Relaxed crystal structures

Ag2PbSiS4 (I-42m), relaxed in r2SCAN:
{"group": "I-42m", "cell": {"a": 6.846, "c": 7.45}, "sites": [["Ag", "4d", 0, 0.5, 0.25], ["Pb", "2a", 0, 0, 0], ["Si", "2b", 0, 0, 0.5], ["S", "8i", 0.1812, 0.1812, 0.3376]]}

LaAg2BS4 (I-42m), relaxed in r2SCAN:
{"group": "I-42m", "cell": {"a": 6.619, "c": 7.103}, "sites": [["Ag", "4d", 0, 0.5, 0.25], ["La", "2a", 0, 0, 0], ["B", "2b", 0, 0, 0.5], ["S", "8i", 0.1723, 0.1723, 0.3497]]}

Ag2AcBS4 (I-42m), relaxed in r2SCAN:
{"group": "I-42m", "cell": {"a": 6.586, "c": 7.437}, "sites": [["Ag", "4d", 0, 0.5, 0.25], ["Ac", "2a", 0, 0, 0], ["B", "2b", 0, 0, 0.5], ["S", "8i", 0.1735, 0.1735, 0.3564]]}

Ag2AcBS4 (I-42m), relaxed in PBE:
{"group": "I-42m", "cell": {"a": 6.602, "c": 7.472}, "sites": [["Ag", "4d", 0, 0.5, 0.25], ["Ac", "2a", 0, 0, 0], ["B", "2b", 0, 0, 0.5], ["S", "8i", 0.1729, 0.1729, 0.3561]]}
